Relaxed structures from a DFT study of a neutral Sn atom on Si's site in H-covered 4H-SiC(000-1)

They can include metastable forms, forms that only their symmetry keeps from distorting, and reference structures, such as a clean host or a free molecule. Many lattices were held, and may come from another functional. Learned potentials proposed many of the starting structures, and made any amorphous part.

A slab (60 C, 24 H, 59 Si and 1 Sn atoms), relaxed in r2SCAN+rVV10 with the first 36 atoms held:
144
Lattice="10.6518 0 0 -5.3259 9.2247 0 0 0 25" pbc="T T F"
H 1.775 0 6
H 7.101 0 6
H -0.888 1.538 6
H 4.438 1.538 6
H 1.775 3.075 6
H 7.101 3.075 6
H -0.888 4.612 6
H 4.438 4.612 6
H -3.551 6.15 6
H 1.775 6.15 6
H -0.888 7.687 6
H 4.438 7.687 6
Si 1.775 0 7.49
Si 7.101 0 7.49
Si -0.888 1.538 7.49
Si 4.438 1.538 7.49
Si 1.775 3.075 7.49
Si 7.101 3.075 7.49
Si -0.888 4.612 7.49
Si 4.438 4.612 7.49
Si -3.551 6.15 7.49
Si 1.775 6.15 7.49
Si -0.888 7.687 7.49
Si 4.438 7.687 7.49
C 3.551 0 8.117
C 8.877 0 8.117
C 0.888 1.538 8.117
C 6.213 1.538 8.117
C -1.775 3.075 8.117
C 3.551 3.075 8.117
C 0.888 4.612 8.117
C 6.213 4.612 8.117
C -1.775 6.15 8.117
C 3.551 6.15 8.117
C -4.438 7.687 8.117
C 0.888 7.687 8.117
Si 3.55 0 10
Si 8.877 0 10
Si 0.888 1.537 10.001
Si 6.214 1.537 10
Si -1.775 3.075 10
Si 3.551 3.075 10
Si 0.887 4.613 10
Si 6.213 4.612 10.001
Si -1.776 6.149 10
Si 3.55 6.15 10
Si -4.438 7.687 10
Si 0.887 7.688 10.001
C 0 0 10.628
C 5.326 0 10.628
C 2.663 1.538 10.628
C 7.99 1.537 10.624
C 0.001 3.075 10.629
C 5.326 3.075 10.628
C -2.663 4.612 10.628
C 2.662 4.614 10.624
C 5.326 6.149 10.629
C 0 6.15 10.629
C -2.664 7.686 10.624
C 2.662 7.688 10.629
Si 0.001 0.001 12.519
Si 5.325 0.001 12.518
Si 2.664 1.538 12.519
Si 7.99 1.538 12.513
Si 0.001 3.075 12.52
Si 5.325 3.074 12.519
Si 2.662 4.614 12.512
Si 7.988 4.612 12.519
Si 5.326 6.149 12.52
Si 0 6.151 12.52
Si -2.664 7.686 12.513
Si 2.662 7.688 12.52
C 6.221 1.537 13.147
C 3.547 3.081 13.147
C -1.779 9.219 13.147
C 8.876 0.001 13.15
C 0.89 1.537 13.158
C 8.876 3.074 13.15
C 0.889 4.613 13.15
C 6.212 4.61 13.158
C 3.55 6.148 13.15
C -1.776 6.151 13.15
C -4.437 7.687 13.15
C 0.886 7.69 13.158
Si 8.877 0.003 15.032
Si 0.893 1.538 15.044
Si 6.217 1.537 15.031
Si 3.548 3.079 15.031
Si 8.877 3.073 15.032
Si 0.89 4.614 15.032
Si 6.211 4.607 15.044
Si 3.548 6.149 15.032
Si -1.778 6.151 15.032
Si -4.436 7.686 15.032
Si 0.885 7.693 15.044
Si -1.777 9.221 15.031
C 4.438 1.538 15.591
C 7.103 0.005 15.68
C -0.884 1.538 15.662
C 1.778 3.079 15.68
C 7.103 3.071 15.68
C -0.888 4.612 15.651
C 4.433 4.612 15.68
C 7.099 6.147 15.662
C 1.773 6.153 15.661
C -0.893 7.688 15.68
C 4.438 7.687 15.65
C -3.548 9.221 15.68
Si -0.872 1.538 17.55
Si -0.888 4.613 17.535
Si 7.093 6.137 17.55
Si 1.768 6.163 17.55
Si 4.438 7.688 17.535
Si 1.738 3.115 17.573
Si 7.154 3.087 17.573
Si 4.422 4.665 17.573
Si -0.904 7.635 17.573
Si -3.588 9.185 17.574
Si 1.829 9.213 17.573
Sn 4.438 1.538 17.753
C -1.728 3.085 18.143
C 0.856 4.649 18.143
C -1.791 6.104 18.143
C 3.535 6.196 18.143
C 6.181 7.651 18.143
C 3.598 9.215 18.143
C 0.9 1.538 18.153
C 6.207 4.602 18.153
C 0.881 7.698 18.153
C 6.453 1.538 18.293
C 3.43 3.283 18.293
C -1.895 9.017 18.293
H -1.726 3.094 19.245
H 0.847 4.646 19.246
H -1.784 6.098 19.245
H 3.542 6.202 19.245
H 6.172 7.654 19.245
H 3.6 9.206 19.245
H 0.881 1.538 19.256
H 6.216 4.618 19.256
H 0.891 7.682 19.256
H 6.568 1.537 19.385
H 3.374 3.382 19.384
H -1.952 8.918 19.385

A slab (60 C, 24 H, 59 Si and 1 Sn atoms), relaxed in r2SCAN+rVV10 with the first 36 atoms held:
144
Lattice="10.6518 0 0 -5.3259 9.2247 0 0 0 25" pbc="T T F"
H 1.775 0 6
H 7.101 0 6
H -0.888 1.538 6
H 4.438 1.538 6
H 1.775 3.075 6
H 7.101 3.075 6
H -0.888 4.612 6
H 4.438 4.612 6
H -3.551 6.15 6
H 1.775 6.15 6
H -0.888 7.687 6
H 4.438 7.687 6
Si 1.775 0 7.49
Si 7.101 0 7.49
Si -0.888 1.538 7.49
Si 4.438 1.538 7.49
Si 1.775 3.075 7.49
Si 7.101 3.075 7.49
Si -0.888 4.612 7.49
Si 4.438 4.612 7.49
Si -3.551 6.15 7.49
Si 1.775 6.15 7.49
Si -0.888 7.687 7.49
Si 4.438 7.687 7.49
C 3.551 0 8.117
C 8.877 0 8.117
C 0.888 1.538 8.117
C 6.213 1.538 8.117
C -1.775 3.075 8.117
C 3.551 3.075 8.117
C 0.888 4.612 8.117
C 6.213 4.612 8.117
C -1.775 6.15 8.117
C 3.551 6.15 8.117
C -4.438 7.687 8.117
C 0.888 7.687 8.117
Si 8.876 0 10.005
Si 0.883 1.534 9.997
Si 6.218 1.535 9.997
Si -1.775 3.075 10.005
Si 3.551 3.075 10.002
Si 0.883 4.616 9.997
Si 6.218 4.615 9.997
Si -1.775 6.15 10.005
Si 3.55 6.155 9.997
Si -4.439 7.687 10.005
Si 0.887 7.688 10.005
Si -1.776 9.219 9.997
C 5.325 0.002 10.634
C 10.651 -0.001 10.635
C 2.655 1.523 10.608
C 7.99 1.537 10.635
C 0.002 3.075 10.634
C 5.342 3.075 10.608
C -2.662 4.613 10.635
C 2.655 4.626 10.608
C 5.325 6.149 10.634
C -0.001 6.151 10.635
C -2.663 7.686 10.635
C 2.662 7.689 10.635
Si -0.001 0 12.529
Si 5.326 -0.001 12.53
Si 2.653 1.521 12.488
Si 7.989 1.537 12.529
Si -0.001 3.075 12.53
Si 5.345 3.075 12.488
Si -2.663 4.613 12.529
Si 2.654 4.628 12.488
Si -0.001 6.149 12.529
Si 5.326 6.151 12.53
Si -2.662 7.687 12.529
Si 2.664 7.688 12.529
C 3.551 3.074 12.97
C 3.551 0.002 13.171
C 8.876 0 13.165
C 0.889 1.539 13.171
C 6.212 1.538 13.171
C 8.874 3.075 13.169
C 0.889 4.61 13.171
C 6.211 4.612 13.171
C -1.775 6.15 13.165
C 3.551 6.148 13.171
C -4.437 7.689 13.169
C 0.889 7.685 13.168
Si 8.877 0 15.053
Si 0.845 1.526 15.065
Si 6.245 1.506 15.065
Sn 3.55 3.075 15.058
Si 8.866 3.075 15.058
Si 0.845 4.624 15.065
Si 6.244 4.644 15.065
Si -1.776 6.15 15.053
Si 3.562 6.192 15.065
Si -4.433 7.696 15.058
Si 0.892 7.679 15.057
Si -1.764 9.182 15.065
C 1.78 0.009 15.693
C 9.733 1.529 15.689
C 7.091 3.075 15.693
C -0.919 4.621 15.689
C 1.78 6.141 15.693
C -3.528 6.173 15.689
C -0.88 7.656 15.689
C 4.446 7.718 15.689
C 1.798 9.202 15.689
C 4.534 1.372 15.769
C 1.584 3.075 15.769
C 4.533 4.778 15.768
Si 1.775 0 17.589
Si 4.458 1.502 17.633
Si 9.757 1.533 17.582
Si 1.735 3.075 17.633
Si 7.101 3.075 17.589
Si -0.895 4.616 17.582
Si 4.458 4.647 17.633
Si 1.775 6.15 17.589
Si -3.544 6.154 17.582
Si -0.888 7.68 17.582
Si 4.438 7.695 17.582
Si 1.781 9.221 17.582
C 8.876 0 18.186
C 0.874 1.523 18.21
C 6.233 1.534 18.21
C -1.774 3.075 18.177
C 3.55 3.075 18.156
C 0.874 4.627 18.21
C 6.233 4.616 18.209
C -1.776 6.15 18.186
C 3.544 6.169 18.209
C 0.886 7.689 18.177
C 6.212 7.686 18.177
C -1.782 9.206 18.21
H 8.876 0 19.288
H 0.846 1.478 19.311
H 6.285 1.532 19.311
H -1.77 3.075 19.28
H 3.55 3.075 19.262
H 6.285 4.618 19.311
H 0.847 4.672 19.311
H -1.776 6.15 19.288
H 3.519 6.215 19.311
H 0.885 7.692 19.279
H 6.21 7.682 19.28
H -1.807 9.16 19.311

A slab (60 C, 24 H, 59 Si and 1 Sn atoms), relaxed in r2SCAN+rVV10 with the first 36 atoms held:
144
Lattice="10.6518 0 0 -5.3259 9.2247 0 0 0 25" pbc="T T F"
H 1.775 0 6
H 7.101 0 6
H -0.888 1.538 6
H 4.438 1.538 6
H 1.775 3.075 6
H 7.101 3.075 6
H -0.888 4.612 6
H 4.438 4.612 6
H -3.551 6.15 6
H 1.775 6.15 6
H -0.888 7.687 6
H 4.438 7.687 6
Si 1.775 0 7.49
Si 7.101 0 7.49
Si -0.888 1.538 7.49
Si 4.438 1.538 7.49
Si 1.775 3.075 7.49
Si 7.101 3.075 7.49
Si -0.888 4.612 7.49
Si 4.438 4.612 7.49
Si -3.551 6.15 7.49
Si 1.775 6.15 7.49
Si -0.888 7.687 7.49
Si 4.438 7.687 7.49
C 3.551 0 8.117
C 8.877 0 8.117
C 0.888 1.538 8.117
C 6.213 1.538 8.117
C -1.775 3.075 8.117
C 3.551 3.075 8.117
C 0.888 4.612 8.117
C 6.213 4.612 8.117
C -1.775 6.15 8.117
C 3.551 6.15 8.117
C -4.438 7.687 8.117
C 0.888 7.687 8.117
Si 8.874 0 10.008
Si 0.872 1.538 9.98
Si 6.211 1.538 10.011
Si 3.559 3.089 9.98
Si 8.874 3.075 10.008
Si 0.889 4.61 10.011
Si 6.214 4.615 10.008
Si -1.774 6.148 10.008
Si 3.552 6.152 10.008
Si -4.437 7.689 10.011
Si 0.888 7.685 10.008
Si -1.767 9.211 9.98
C 2.663 1.538 10.461
C -0.002 0.002 10.645
C 7.987 1.537 10.64
C -0.002 3.072 10.646
C 5.325 3.078 10.646
C -2.663 4.612 10.641
C 2.666 4.613 10.645
C 0.001 6.148 10.64
C 5.327 6.152 10.64
C -2.66 7.687 10.646
C 2.663 7.687 10.641
C -0.001 9.222 10.645
Sn 2.663 1.538 12.548
Si 7.977 1.538 12.538
Si -0.047 3.085 12.546
Si 5.358 3.11 12.546
Si -2.663 4.612 12.54
Si 2.677 4.658 12.546
Si 0.006 6.14 12.538
Si 5.332 6.16 12.538
Si -2.648 7.642 12.546
Si 2.663 7.687 12.54
Si 0.032 9.19 12.546
Si 5.279 9.215 12.546
C 0.697 1.537 13.247
C 6.203 1.538 13.175
C 8.843 3.08 13.18
C 3.646 3.241 13.247
C 0.893 4.603 13.175
C 6.235 4.639 13.18
C -1.763 6.118 13.18
C 3.562 6.181 13.18
C -4.433 7.696 13.175
C 0.909 7.661 13.18
C -1.68 9.059 13.247
C 3.518 9.219 13.18
Si 8.866 0.001 15.069
Si 0.85 1.537 15.099
Si 6.209 1.537 15.064
Si 3.569 3.107 15.099
Si 8.866 3.074 15.069
Si 0.89 4.609 15.064
Si 6.218 4.622 15.069
Si -1.769 6.141 15.069
Si 3.557 6.158 15.069
Si -4.436 7.691 15.064
Si 0.892 7.678 15.069
Si -1.757 9.192 15.099
C 1.776 0.002 15.697
C 4.436 1.537 15.697
C 9.738 1.537 15.728
C 1.776 3.073 15.697
C 7.093 3.078 15.7
C -0.886 4.604 15.7
C 4.451 4.635 15.728
C 1.781 6.145 15.699
C -3.544 6.155 15.7
C -0.874 7.664 15.728
C 4.439 7.695 15.699
C 1.768 9.222 15.699
Si 1.775 0 17.591
Si 4.438 1.537 17.591
Si 9.752 1.537 17.612
Si 1.775 3.075 17.591
Si 7.098 3.077 17.593
Si -0.888 4.609 17.593
Si 4.444 4.623 17.612
Si 1.778 6.148 17.593
Si -3.548 6.151 17.593
Si -0.881 7.677 17.612
Si 4.438 7.691 17.593
Si 1.772 9.223 17.593
C 0.886 1.537 18.19
C 6.212 1.537 18.188
C 3.551 3.076 18.19
C 8.871 3.078 18.2
C 0.888 4.611 18.188
C 6.219 4.615 18.2
C -1.776 6.143 18.2
C 3.55 6.156 18.2
C -4.438 7.688 18.188
C 0.893 7.684 18.2
C -1.775 9.223 18.19
C 3.545 9.221 18.2
H 3.546 0.007 19.293
H 0.896 1.537 19.293
H 6.211 1.537 19.291
H 3.546 3.068 19.293
H 8.861 3.094 19.302
H 0.889 4.611 19.291
H 6.238 4.616 19.302
H -1.785 6.127 19.302
H 3.541 6.173 19.302
H -4.438 7.689 19.291
H 0.912 7.684 19.302
H 3.535 9.205 19.302
